Relaxed point defects in BiNbKRbO6 (Pc)

Each is one defect in a periodic cell, named by the atoms that it adds and removes. Nearby atoms may have rearranged, and its site needn't be the most stable one. Unless it was free, the lattice is the bulk crystal's, which may come from another functional.

One O vacancy (Bi8K8Nb8O47Rb8, charge +2), loosely relaxed in r2SCAN:
79
Lattice="-8.1661 -5.8633 5.8788 8.1661 -5.8633 -5.8788 8.1773 -5.8633 5.9085" pbc="T T T"
O 8.191 -6.032 -4.569
O 6.033 -7.358 -2.945
Bi 8.181 -7.334 -2.934
Nb 4.052 -7.145 -2.902
O 4.025 -8.74 -1.523
O 4.052 -5.877 -1.532
O 12.186 -8.86 -1.394
O 8.28 -8.637 -1.28
Nb 4.05 -9.974 -0.158
O 2.11 -4.393 -0.054
O 2.164 -10.429 0.045
Bi 0.009 -10.278 0.011
O 5.992 -10.345 0.028
Bi 8.166 -10.275 0.023
O 10.29 -10.315 0.019
O 14.205 -10.273 0.018
Rb 6.107 -7.283 0.03
K 2.076 -7.25 0.046
O 6.044 -4.377 -0.023
K 2.048 -1.492 0.018
Nb 12.225 -10.243 0.224
Nb 4.054 -4.369 0.211
O 8.237 -11.891 1.33
O 0.058 -5.991 1.328
O 8.234 -5.991 1.346
O 4.037 -8.89 1.377
O 4.054 -5.79 1.434
O 12.237 -11.735 1.499
O 12.218 -8.856 1.477
O 4.048 -2.914 1.46
O 0.112 -8.96 1.633
O 0.106 -3.092 1.642
O 8.237 -8.963 1.651
O 2.168 -13.138 2.802
O 5.996 -13.201 2.88
O 10.294 -13.203 2.936
O -2.124 -7.324 2.917
Bi 0.007 -7.33 2.943
O 2.113 -7.317 2.876
O 6.042 -7.346 2.904
Rb -2.055 -4.393 2.936
Bi 8.167 -13.201 2.964
Rb 6.055 -10.272 2.971
Rb -2.049 -10.226 2.989
K 2.108 -10.246 3
K 10.235 -10.21 3.04
Bi 8.164 -7.331 2.958
K 2.072 -4.449 2.993
Rb 6.109 -4.433 2.993
Nb -4.115 -7.309 3.147
Nb 4.054 -7.334 3.161
Nb 4.053 -13.357 3.251
O 4.051 -11.828 4.342
O 0.084 -11.591 4.258
O 8.219 -11.589 4.269
O 0.062 -5.716 4.267
O 4.045 -8.775 4.372
O -4.121 -8.732 4.374
O -4.111 -5.884 4.435
O 4.054 -5.926 4.406
O 8.285 -14.506 4.621
O 0.084 -8.636 4.581
O 8.254 -8.65 4.582
O 2.112 -10.279 5.841
Bi 0.008 -10.259 5.889
O 6.05 -10.263 5.857
Bi 8.169 -10.259 5.902
Rb -2.067 -7.338 5.91
K 2.085 -7.346 5.935
Rb 6.099 -7.347 5.921
K 2.081 -13.176 6.002
Rb 6.111 -13.189 5.967
Nb 4.058 -10.254 6.099
O 4.061 -11.686 7.341
O 4.052 -8.83 7.323
O 0.077 -8.954 7.538
O 2.118 -13.169 8.803
K 2.066 -10.265 8.838
O 0.073 -11.581 10.159

One Nb vacancy (Bi8K8Nb7O48Rb8, charge -3), loosely relaxed in r2SCAN:
79
Lattice="-8.1661 -5.8633 5.8788 8.1661 -5.8633 -5.8788 8.1773 -5.8633 5.9085" pbc="T T T"
O 8.298 -6.031 -4.512
O 6.067 -7.258 -2.981
Bi 8.171 -7.343 -2.918
O 10.257 -7.503 -2.838
Nb 4.052 -7.205 -2.827
O 3.989 -8.611 -1.688
O 4.056 -5.817 -1.499
O 4.05 -2.954 -1.528
O 12.249 -8.884 -1.423
O 8.186 -8.599 -1.278
Bi 0.038 -10.261 0.01
O 2.036 -10.262 0.02
O 6.187 -10.262 0.031
Bi 8.18 -10.261 0.027
O 10.237 -10.265 0.023
Nb 12.241 -10.261 0.041
O 2.108 -4.402 -0.041
O 6.051 -4.402 -0.014
K 2.211 -7.471 0.067
Rb 5.948 -7.462 0.059
Nb 4.056 -4.405 0.175
O 8.182 -11.923 1.325
O 8.164 -6.053 1.278
O 0.141 -6.038 1.273
O 12.253 -11.679 1.408
O 12.25 -8.832 1.388
O 4.05 -5.789 1.483
O 4.054 -3.007 1.466
O 0.129 -8.898 1.645
O 4.005 -11.948 1.665
O 8.191 -8.954 1.69
O 4.009 -8.581 1.676
O -0.015 -3.151 1.681
O 10.265 -13.038 2.841
K 2.21 -10.281 2.811
Rb 5.962 -10.281 2.84
O 10.265 -7.422 2.79
O -2.102 -7.348 2.847
O 6.077 -13.29 2.985
Bi 8.183 -13.194 2.953
Nb 4.059 -13.13 3.045
Rb -2.052 -10.241 2.957
K 10.255 -10.241 2.994
Nb -4.115 -7.423 3.029
Bi 0 -7.311 2.955
O 6.079 -7.284 3.037
Bi 8.184 -7.333 2.959
K 2.091 -4.411 2.982
Rb 6.121 -4.416 2.976
Nb 4.058 -7.417 3.07
O 2.089 -7.216 3.097
Rb -2.218 -4.377 3.107
O 0.132 -11.526 4.22
O 8.16 -11.523 4.228
O -4.176 -6.028 4.181
O 0.018 -5.705 4.239
O 4.059 -11.799 4.45
O 4.064 -8.759 4.462
O 4.083 -5.801 4.472
O 8.317 -14.488 4.562
O -0.023 -8.589 4.633
O 8.319 -8.606 4.642
O 2.113 -10.259 5.819
O 6.146 -16.126 5.904
K 2.097 -13.188 5.906
Rb 6.119 -13.186 5.907
Bi 0.007 -10.26 5.885
O 6.057 -10.259 5.859
Bi 8.177 -10.261 5.903
K 2.093 -7.336 5.933
Rb 6.12 -7.337 5.94
K -5.956 -7.195 5.895
Rb -2.225 -7.197 5.894
Nb 4.06 -10.254 6.058
O 4.057 -11.699 7.289
O 4.053 -8.815 7.297
O 0.161 -9.007 7.559
K 2.211 -10.237 9.026
O 0.141 -11.621 10.16

One Nb vacancy (Bi8K8Nb7O48Rb8, charge -2, atomic moments summing to 2.4 μB), loosely relaxed in r2SCAN:
79
Lattice="-8.1661 -5.8633 5.8788 8.1661 -5.8633 -5.8788 8.1773 -5.8633 5.9085" pbc="T T T"
O 8.31 -6.029 -4.547
O 6.072 -7.263 -2.989
Bi 8.163 -7.344 -2.928
O 10.238 -7.506 -2.827
Nb 4.051 -7.242 -2.814
O 4.011 -8.618 -1.661
O 12.248 -8.982 -1.471
O 4.053 -5.824 -1.504
O 4.047 -2.954 -1.532
O 8.071 -8.634 -1.256
Bi 0.007 -10.262 0.016
O 2.133 -10.256 0.034
O 6.098 -10.266 0.043
Bi 8.24 -10.262 0.032
K 2.203 -7.402 0.029
O 2.098 -4.399 -0.034
O 6.059 -4.398 -0.014
O 10.266 -10.272 0.063
Nb 12.257 -10.262 0.148
Rb 5.956 -7.41 0.07
Nb 4.052 -4.405 0.157
O 8.051 -11.898 1.303
O 0.119 -6.043 1.276
O 8.191 -6.043 1.297
O 12.261 -11.704 1.4
O 12.258 -8.8 1.378
O 4.052 -2.999 1.446
O 4.051 -5.796 1.46
O 0.26 -8.937 1.631
O 4.035 -11.928 1.65
O 8.153 -8.977 1.68
O 3.978 -8.597 1.657
O -0.003 -3.145 1.675
O 10.247 -13.032 2.828
O 10.259 -7.434 2.786
K 2.216 -10.302 2.921
Rb 5.959 -10.264 2.904
O -2.083 -7.359 2.851
O 6.084 -13.302 2.989
Bi 8.175 -13.197 2.964
Nb 4.057 -13.117 2.994
Rb -2.05 -10.24 2.969
K 10.269 -10.241 3.007
Nb -4.126 -7.392 3.049
Nb 4.048 -7.424 3.018
Bi 0.01 -7.309 2.954
O 6.094 -7.266 3.031
Bi 8.189 -7.332 2.961
K 2.083 -4.411 2.975
Rb 6.146 -4.417 2.968
O 2.084 -7.183 3.101
Rb -2.222 -4.394 3.065
O 0.104 -11.56 4.24
O 8.18 -11.529 4.232
O -4.205 -6.023 4.217
O -0.019 -5.68 4.257
O 4.055 -11.843 4.449
O 4.09 -5.697 4.422
O 4.056 -8.715 4.454
O 8.332 -14.497 4.598
O 0.009 -8.61 4.605
O 8.304 -8.606 4.632
O 2.107 -10.263 5.814
O 6.133 -16.12 5.925
K 2.099 -13.195 5.896
Rb 6.102 -13.184 5.899
Bi 0.008 -10.262 5.886
O 6.06 -10.257 5.854
Bi 8.17 -10.261 5.903
K -5.966 -7.259 5.922
Rb -2.216 -7.257 5.867
K 2.094 -7.327 5.93
Rb 6.102 -7.336 5.932
Nb 4.059 -10.254 6.069
O 4.054 -11.683 7.306
O 4.048 -8.821 7.303
O 0.153 -8.977 7.54
K 2.221 -10.216 8.944
O 0.262 -11.585 10.185

One Bi vacancy (Bi7K8Nb8O48Rb8, charge -2, atomic moments summing to 0.8 μB), relaxed in r2SCAN:
79
Lattice="-8.1661 -5.8633 5.8788 8.1661 -5.8633 -5.8788 8.1773 -5.8633 5.9085" pbc="T T T"
O 6.072 -7.297 -3.009
Bi 8.168 -7.363 -2.897
Nb 4.046 -7.298 -2.774
O 4.087 -8.749 -1.521
O 12.142 -8.739 -1.518
O 4.062 -5.891 -1.511
O 8.269 -8.643 -1.312
O 2.111 -4.389 -0.057
O 2.203 -10.265 0.001
O 6.143 -10.26 -0.007
Bi 8.169 -10.265 0.036
O 10.187 -10.266 -0.001
O 14.053 -10.264 -0.003
K 2.011 -7.434 -0.001
Rb 6.087 -7.326 0.044
Bi 0.004 -4.394 0.01
O 6.045 -4.397 -0.045
Nb 3.987 -10.258 0.181
Nb 12.259 -10.257 0.209
Nb 4.061 -4.4 0.199
O 8.239 -11.878 1.398
O 0.129 -11.807 1.442
O 0.076 -5.947 1.371
O 8.241 -5.941 1.385
O 4.049 -5.825 1.436
O 4.049 -2.967 1.432
O 4.083 -11.708 1.462
O 12.197 -11.708 1.485
O 4.087 -8.802 1.456
O 12.188 -8.799 1.476
O 8.249 -8.901 1.643
O 0.135 -8.827 1.559
O 0.08 -3.067 1.6
O 2.086 -13.121 2.822
O 2.09 -7.406 2.821
O 6.025 -13.192 2.905
O 10.311 -13.181 2.896
Rb -1.994 -10.251 2.884
K 2.05 -10.258 2.94
O -2.101 -7.364 2.865
O 6.039 -7.327 2.919
Bi 8.176 -7.326 2.939
Bi 8.178 -13.21 2.953
Rb 6.098 -10.265 2.99
K 10.267 -10.261 3.017
Bi 0 -7.293 2.976
Rb -2.082 -4.396 2.98
K 2.104 -4.393 2.996
Nb 4.072 -13.158 3.115
Nb -4.118 -7.356 3.101
Nb 4.066 -7.367 3.111
O 0.072 -11.606 4.312
O 0.096 -5.751 4.298
O 8.243 -14.577 4.418
O 4.059 -11.759 4.387
O 8.244 -11.632 4.362
O -4.108 -8.767 4.357
O 4.059 -8.769 4.379
O -4.077 -5.912 4.36
O 3.975 -5.928 4.362
O 0.078 -8.656 4.557
O 8.255 -8.67 4.56
O 2.131 -10.266 5.824
Rb 6.188 -13.307 5.905
K 2.111 -13.182 5.949
Bi 0.008 -10.255 5.881
O 6.067 -10.251 5.866
Rb -2.085 -7.332 5.922
K 2.109 -7.337 5.949
K -6.111 -7.245 5.902
Rb 6.159 -7.227 5.928
Nb 4.066 -10.262 6.094
O 4.074 -11.689 7.331
O 4.071 -8.828 7.325
O 0.085 -8.95 7.47
O 2.132 -13.182 8.785
Rb -2.015 -10.264 8.992
K 2.035 -10.259 9.03
O 0.072 -11.758 10.286

One interstitial O atom (Bi8K8Nb8O49Rb8, charge -2), relaxed in r2SCAN:
81
Lattice="-8.1661 -5.8633 5.8788 8.1661 -5.8633 -5.8788 8.1773 -5.8633 5.9085" pbc="T T T"
O 6.032 -7.298 -2.975
Bi 8.213 -7.364 -2.902
Nb 4.064 -7.17 -2.917
O 10.218 -7.75 -2.475
O 7.956 -8.865 -1.478
O 4.07 -8.754 -1.521
O 4.053 -5.868 -1.545
O 12.276 -8.849 -1.414
K 1.982 -1.551 -0.16
O 2.119 -4.394 -0.065
Bi 0.015 -10.286 0.018
O 5.999 -10.271 0.018
Bi 8.148 -10.269 0.015
O 10.283 -10.257 -0.011
O 14.201 -10.283 0.046
O 2.15 -10.25 -0.049
Nb 4.058 -10.001 -0.038
K 2.044 -7.266 0.009
Rb 6.111 -7.264 0.019
O 6.018 -4.377 -0.004
Nb 12.225 -10.179 0.121
Nb 4.045 -4.371 0.191
O 4.243 -11.62 1.362
O 0.073 -8.756 1.429
O 8.212 -8.756 1.434
O 4.029 -8.733 1.381
O 4.033 -5.816 1.434
O 0.075 -2.891 1.413
O 0.091 -11.706 1.541
O 8.218 -11.686 1.539
O 12.206 -11.731 1.471
O 12.217 -8.838 1.458
O 0.053 -5.814 1.499
O 4.034 -2.971 1.468
O 2.972 -12.151 1.827
O -2.146 -7.316 2.913
Bi -0.011 -7.317 2.933
O 2.114 -7.315 2.927
O 6.016 -7.319 2.922
Bi 8.157 -7.324 2.935
Rb -2.08 -4.387 2.925
O 6.013 -13.241 2.976
Bi 8.153 -13.208 2.969
O 10.303 -13.197 2.95
Rb 6.092 -10.254 2.972
Rb -2.044 -10.237 2.963
K 10.224 -10.242 2.982
K 2.04 -10.127 3.032
K 2.044 -4.474 3
Rb 6.121 -4.403 2.993
Nb -4.117 -7.306 3.109
Nb 4.053 -7.318 3.117
Nb 4.022 -13.202 3.153
O -4.13 -5.855 4.322
O 8.246 -14.706 4.417
O 4.049 -11.774 4.401
O 0.031 -8.805 4.381
O 4.052 -8.766 4.364
O 8.205 -8.834 4.366
O -4.118 -8.741 4.373
O 4.051 -5.897 4.39
O 0.06 -11.757 4.461
O 8.22 -11.766 4.467
O 0.057 -5.919 4.465
O 8.217 -5.906 4.459
Rb 6.126 -13.184 5.938
O 6.023 -10.255 5.879
Bi 8.165 -10.255 5.892
Bi -0.006 -10.249 5.879
O 2.122 -10.235 5.854
Rb -2.063 -7.322 5.916
K 2.061 -7.317 5.929
Rb 6.123 -7.323 5.925
K 2.062 -13.167 6.005
Nb 4.053 -10.251 6.066
O 4.041 -11.694 7.314
O 0.073 -8.758 7.32
O 4.052 -8.812 7.315
O 0.064 -11.66 7.405
O 2.126 -13.2 8.803
K 2.065 -10.235 8.852

One interstitial O atom (Bi8K8Nb8O49Rb8, charge -1, atomic moments summing to 0.9 μB), relaxed in r2SCAN:
81
Lattice="-8.1661 -5.8633 5.8788 8.1661 -5.8633 -5.8788 8.1773 -5.8633 5.9085" pbc="T T T"
O 6.01 -7.281 -2.974
Bi 8.165 -7.352 -2.914
Nb 4.037 -7.149 -2.905
O 10.245 -7.601 -2.662
O 4.044 -8.718 -1.604
O 8.108 -8.852 -1.486
O 4.035 -5.843 -1.544
O 12.271 -8.935 -1.37
O 2.153 -10.239 -0.081
O 6.007 -10.181 -0.076
Nb 4.049 -9.924 -0.145
K 1.972 -1.523 -0.071
Bi 0.007 -10.28 0.014
Bi 8.142 -10.265 0.014
O 10.284 -10.281 0.036
Rb 6.124 -7.252 0.023
K 2.018 -7.245 0.024
O 2.107 -4.377 -0.044
O 6.006 -4.373 0.012
O 14.198 -10.31 0.088
K 10.197 -7.322 0.121
Nb 12.219 -10.234 0.203
Nb 4.032 -4.363 0.208
O 4.409 -11.592 1.158
O 4.025 -8.765 1.35
O 0.074 -8.769 1.442
O 8.207 -8.768 1.45
O 4.026 -5.81 1.436
O 0.047 -2.895 1.422
O 12.201 -11.759 1.464
O 0.169 -11.71 1.53
O 8.151 -11.691 1.53
O 12.211 -8.857 1.492
O 0.053 -5.823 1.494
O 4.019 -2.952 1.5
O 3.31 -12.001 1.775
O 10.281 -13.163 2.939
O -2.152 -7.313 2.929
Bi -0.011 -7.319 2.937
O 2.11 -7.327 2.913
O 6.008 -7.333 2.924
Bi 8.15 -7.331 2.947
Rb -2.051 -4.377 2.911
O 5.971 -13.242 2.97
Bi 8.141 -13.204 2.968
Rb 6.078 -10.26 2.977
Rb -2.036 -10.224 2.989
K 2.01 -10.158 3.038
K 10.188 -10.226 3.008
K 2.021 -4.464 3.016
Rb 6.132 -4.437 3.005
Nb -4.127 -7.298 3.124
Nb 4.042 -7.325 3.132
Nb 4.03 -13.361 3.281
O -4.129 -5.828 4.333
O 8.211 -14.696 4.419
O 4.032 -11.847 4.425
O 0.041 -8.803 4.394
O 4.035 -8.792 4.353
O 8.194 -8.83 4.38
O -4.126 -8.717 4.404
O 4.04 -5.924 4.405
O 0.053 -11.757 4.451
O 8.198 -11.764 4.464
O 0.066 -5.907 4.458
O 8.214 -5.908 4.466
Bi -0.01 -10.256 5.886
O 2.112 -10.261 5.857
O 6.01 -10.269 5.877
Bi 8.15 -10.256 5.894
Rb -2 -7.365 5.881
K 2.04 -7.332 5.924
Rb 6.121 -7.341 5.919
Rb 6.134 -13.196 5.977
Nb 4.042 -10.257 6.078
O 4.035 -11.701 7.33
O 0.067 -8.777 7.342
O 4.036 -8.816 7.305
O 0.054 -11.683 7.397
O 2.118 -13.193 8.826
K 2.033 -10.241 8.831

One interstitial Rb atom (Bi8K8Nb8O48Rb9, charge +1), loosely relaxed in r2SCAN:
81
Lattice="-8.1661 -5.8633 5.8788 8.1661 -5.8633 -5.8788 8.1773 -5.8633 5.9085" pbc="T T T"
O 8.173 -5.949 -4.624
O 6.07 -7.347 -2.974
Bi 8.166 -7.292 -3.017
Nb 4.08 -7.28 -2.772
O 4.05 -8.716 -1.542
O 4.084 -5.855 -1.52
O 8.459 -8.549 -1.288
O 2.126 -10.205 -0.065
O 6.077 -10.17 -0.128
O 14.254 -10.246 -0.12
O 2.126 -4.31 -0.125
O 10.317 -10.406 0.011
Bi 8.172 -10.247 -0.033
K 2.126 -7.281 0.018
Rb 6.143 -7.271 0.008
O 6.061 -4.361 0.034
Nb 4.089 -10.177 0.129
Nb 12.307 -10.328 0.174
Nb 4.062 -4.359 0.168
K 10.268 -8.103 0.836
O 8.179 -11.847 1.289
O 4.115 -11.623 1.338
O 0.138 -5.96 1.26
O 12.313 -11.727 1.428
O 4.096 -8.75 1.386
O 4.035 -5.774 1.419
O 4.068 -2.921 1.403
O 12.371 -8.927 1.472
O -0.03 -8.853 1.551
O 0.079 -3.078 1.615
O 8.13 -8.98 1.702
O 2.134 -13.09 2.693
Rb 2.082 -10.129 2.846
O -2.115 -7.201 2.838
O 6.097 -13.212 2.871
Bi 8.208 -13.138 2.933
O 10.313 -13.1 2.861
Rb -2.083 -10.198 2.945
Bi 0.01 -7.261 2.892
O 2.12 -7.295 2.895
O 6.063 -7.204 2.861
Rb -2.078 -4.351 2.926
Nb 4.135 -13.169 3.033
Rb 6.088 -10.213 2.96
Bi 8.16 -7.264 2.967
K 2.125 -4.322 2.987
K 10.32 -10.286 3.052
Nb -4.063 -7.283 3.15
Nb 4.073 -7.26 3.085
O 4.19 -11.674 4.206
O -0.137 -11.491 4.195
O 8.242 -11.518 4.232
O 0.087 -5.642 4.191
O 4.121 -8.678 4.348
O -4.077 -5.829 4.325
O 4.082 -5.841 4.35
O 3.999 -14.517 4.356
O -4.029 -8.704 4.375
O -0.059 -8.55 4.531
O 8.295 -14.424 4.572
O 8.167 -8.57 4.599
K 2.036 -12.257 5.019
O 2.122 -9.936 5.734
Bi 8.201 -16.059 5.858
Rb 6.071 -13.147 5.892
O 6.068 -10.238 5.891
Bi 8.193 -10.216 5.869
Bi -0.016 -10.144 5.874
K -6.066 -7.267 5.881
Rb -2.085 -7.264 5.899
K 2.092 -7.27 5.9
Rb 6.106 -7.297 5.907
Nb 4.102 -10.142 6.05
O 0.297 -11.848 7.141
O 3.927 -11.653 7.193
O 4.097 -8.783 7.329
O 0.111 -8.916 7.536
Rb -2.067 -10.202 8.835
K 2.135 -10.211 8.855
O 2.128 -13.216 9.012
O 0.105 -11.493 10.1

One interstitial K atom (Bi8K9Nb8O48Rb8, charge +1), loosely relaxed in r2SCAN:
81
Lattice="-8.1661 -5.8633 5.8788 8.1661 -5.8633 -5.8788 8.1773 -5.8633 5.9085" pbc="T T T"
O 8.076 -6.119 -4.671
O 10.272 -7.616 -3.103
Bi 8.139 -7.402 -2.943
O 6.044 -7.319 -2.913
Rb 6.125 -4.42 -2.92
Nb 4.045 -7.33 -2.76
O 4.053 -8.772 -1.529
O 4.016 -5.915 -1.508
O 4.065 -2.933 -1.526
O 8.254 -8.629 -1.272
O 2.114 -10.37 -0.251
O 10.295 -10.304 -0.068
O 6.08 -10.21 -0.052
O 6.044 -4.483 -0.067
K 2.104 -1.571 -0.079
Bi 8.19 -10.274 0.005
O 14.231 -10.213 0.014
Rb 6.072 -7.353 0.03
O 2.101 -4.369 -0.025
Nb 4.116 -10.264 0.089
K 2.109 -7.368 0.06
Nb 12.238 -10.268 0.211
Nb 4.05 -4.417 0.158
O 8.233 -11.893 1.307
O 4.169 -11.764 1.265
O 8.249 -6.067 1.29
O 0.061 -6.048 1.256
O 3.965 -8.923 1.415
O 12.206 -8.833 1.444
O 4.06 -5.844 1.421
O 4.101 -3.003 1.416
O 12.237 -11.694 1.458
O -0.068 -3.159 1.625
O 0.27 -9.01 1.658
O 8.277 -8.998 1.659
K 2.022 -11.156 2.089
O -2.112 -7.388 2.829
O 6.064 -7.318 2.837
Bi 8.176 -13.198 2.943
O 10.286 -13.236 2.866
Bi 8.18 -7.356 2.936
Bi -0.017 -7.304 2.914
O 6.05 -13.178 2.959
Rb 6.046 -10.265 2.96
K 10.287 -10.269 3.005
O 2.128 -7.147 2.951
Rb -2.105 -4.428 2.971
K 2.073 -4.414 2.975
Rb 6.083 -4.387 2.972
Nb 4.082 -13.272 3.113
Nb -4.103 -7.376 3.091
Nb 4.116 -7.217 3.123
K 2.069 -9.449 3.787
O 0.272 -11.566 4.205
O 8.283 -11.573 4.233
O -0.003 -5.708 4.242
O 3.907 -11.761 4.261
O -4.069 -5.929 4.295
O 4.077 -14.629 4.397
O 4.175 -8.62 4.417
O 4.124 -5.822 4.379
O 8.246 -14.474 4.598
O -0.06 -8.576 4.648
O 8.207 -8.645 4.587
Bi 8.164 -16.134 5.841
O 6.041 -10.335 5.809
K 2.116 -13.203 5.928
Rb 6.081 -13.201 5.905
Bi -0.028 -10.292 5.919
Bi 8.169 -10.283 5.875
Rb 6.068 -7.354 5.925
Rb -2.089 -7.342 5.91
K 2.13 -7.271 6.005
Nb 4.094 -10.276 6.129
O 2.107 -10.217 6.079
O 4.086 -11.725 7.309
O 4.123 -8.852 7.352
O -0.006 -8.978 7.547
O 2.117 -13.199 8.817
K 2.09 -10.282 8.86
O -0.014 -11.586 10.093

One interstitial Nb atom (Bi8K8Nb9O48Rb8, charge +5), loosely relaxed in r2SCAN:
81
Lattice="-8.1661 -5.8633 5.8788 8.1661 -5.8633 -5.8788 8.1773 -5.8633 5.9085" pbc="T T T"
O 6.063 -7.307 -2.957
Bi 8.144 -7.353 -2.883
Nb 4.04 -7.149 -2.889
O 4.039 -8.765 -1.477
O 4.069 -5.908 -1.499
O 12.144 -8.778 -1.431
O 8.372 -8.659 -1.296
Nb 4.243 -10.24 -0.386
O 2.066 -10.76 -0.271
K 2.032 -1.824 -0.212
O 2.097 -4.492 -0.122
Bi 8.22 -10.279 0.017
O 10.308 -10.318 0.027
O 6.064 -10.201 0.019
Rb 6.098 -7.321 0.027
O 6.009 -4.423 0.019
O 14.18 -10.174 0.101
K 2.146 -7.351 0.099
Nb 12.192 -10.214 0.22
Nb 4.034 -4.471 0.238
O 3.915 -12.064 1.147
O 8.192 -11.903 1.295
O 0.117 -6.015 1.333
O 8.222 -6.041 1.341
O 0.336 -11.725 1.374
O 3.515 -9.549 1.446
O 12.246 -11.671 1.527
O 12.185 -8.775 1.472
O 4.029 -5.891 1.48
O 3.954 -3.053 1.499
O 0.213 -2.976 1.539
Nb 2.359 -11.166 1.586
O 0.428 -9.061 1.606
O 8.248 -8.986 1.643
O 2.096 -12.849 2.735
O -2.095 -7.381 2.827
O 5.988 -7.356 2.841
O 6.031 -13.235 2.924
O 10.309 -13.182 2.931
Rb 5.995 -10.25 2.943
Bi 8.14 -7.36 2.943
Bi 0.011 -7.343 2.934
Rb -1.949 -4.394 2.867
Bi 8.187 -13.165 2.951
Rb -2.012 -10.238 3.014
K 10.216 -10.248 3.032
Nb -4.109 -7.436 3.002
O 2.145 -7.273 3.001
K 2.04 -4.428 2.993
Rb 6.057 -4.397 2.97
Nb 4.148 -13.311 3.151
Nb 4.086 -7.185 3.288
K 2.053 -9.758 3.712
O 3.976 -11.76 4.21
O 8.136 -11.557 4.218
O 0.167 -11.572 4.289
O -4.098 -8.745 4.321
O -3.991 -5.826 4.264
O 0.019 -5.725 4.277
O 8.015 -5.75 4.278
O 8.123 -8.712 4.523
O 4.108 -8.636 4.504
O 4.115 -5.79 4.499
O 8.351 -14.44 4.621
O 0.019 -8.61 4.644
Bi 8.049 -16.078 5.798
Rb 6.089 -13.128 5.907
O 6.053 -10.258 5.899
Bi 8.165 -10.296 5.891
Rb -2.085 -7.379 5.889
K 2.107 -13.105 5.952
Bi -0.047 -10.264 5.969
K 2.072 -7.309 6.011
Rb 6.166 -7.315 5.981
O 2.099 -10.206 6.09
Nb 4.089 -10.196 6.187
O 4.093 -11.686 7.322
O 4.118 -8.796 7.425
O 0.011 -8.961 7.604
K 2.028 -10.296 8.827
O 2.118 -13.141 8.858

One interstitial Bi atom (Bi9K8Nb8O48Rb8, charge +5), loosely relaxed in r2SCAN:
81
Lattice="-8.1661 -5.8633 5.8788 8.1661 -5.8633 -5.8788 8.1773 -5.8633 5.9085" pbc="T T T"
O 7.999 -5.994 -4.536
O 6.013 -7.433 -2.937
Bi 8.174 -7.359 -2.922
Rb 6.027 -4.402 -2.935
O 4.005 -8.808 -1.459
O 12.174 -8.82 -1.457
O 4.084 -5.867 -1.455
O 4.094 -2.942 -1.468
O 8.402 -8.734 -1.379
O 7.894 -5.893 -1.431
Nb 4.086 -10.26 -0.259
O 6.049 -10.256 -0.056
O 14.185 -10.277 -0.072
Nb 4.072 -4.411 -0.1
Bi 8.203 -10.264 0.007
K 2.089 -7.357 0.033
Bi 0.04 -4.397 0.018
O 2.16 -4.366 -0.031
O 10.328 -10.289 0.072
Nb 12.237 -10.256 0.124
Rb 6.111 -7.373 0.056
O 6.019 -4.39 0.122
O 2.143 -10.248 0.329
O 8.249 -11.852 1.363
O -0.278 -8.758 1.442
O 0.241 -5.918 1.413
O 12.261 -11.725 1.515
O 12.258 -8.795 1.504
O 4.003 -5.853 1.505
O 4.003 -2.941 1.513
O 4.186 -11.654 1.575
O 4.188 -8.886 1.579
O 8.361 -8.862 1.566
O 0.205 -3.022 1.582
K 0.931 -10.254 2.934
Bi 0.002 -7.298 2.946
Nb 4.101 -13.478 2.961
O 6.052 -13.268 2.966
Bi 8.211 -13.206 2.964
O 10.333 -13.164 2.956
Nb 12.244 -13.086 2.966
O 2.158 -12.843 2.984
Bi 3.623 -10.276 2.991
Rb 6.523 -10.265 2.965
K 10.233 -10.263 2.971
O 2.151 -7.668 2.951
O 6.049 -7.264 2.952
Bi 8.209 -7.321 2.965
O -2.154 -7.222 2.955
Nb 4.095 -7.055 2.956
Rb -1.969 -4.397 2.957
K 2.059 -4.4 2.954
O 0.213 -5.78 4.329
O 4.222 -11.664 4.378
O 8.362 -11.666 4.37
O 4.205 -8.872 4.369
O -4.165 -5.854 4.429
O 4.005 -5.861 4.416
O 8.37 -14.574 4.528
O -0.174 -8.675 4.548
O 8.239 -8.673 4.574
O 2.162 -10.275 5.543
Bi 8.175 -16.129 5.88
K 2.1 -13.171 5.882
Rb 6.117 -13.153 5.871
Bi 0.015 -10.26 5.923
K 2.07 -7.367 5.87
Rb 6.092 -7.358 5.884
K -6.103 -7.301 5.922
Rb -2.081 -7.302 5.926
O 6.059 -10.271 5.998
Nb 4.109 -10.267 6.192
O 0.219 -11.812 7.281
O 4.003 -11.714 7.396
O 4.007 -8.812 7.385
O 0.214 -8.914 7.493
Rb -1.964 -10.267 8.84
Nb 4.076 -13.307 8.856
O 2.165 -13.234 8.881
K 2.075 -10.261 8.857
O 0.205 -11.616 10.194
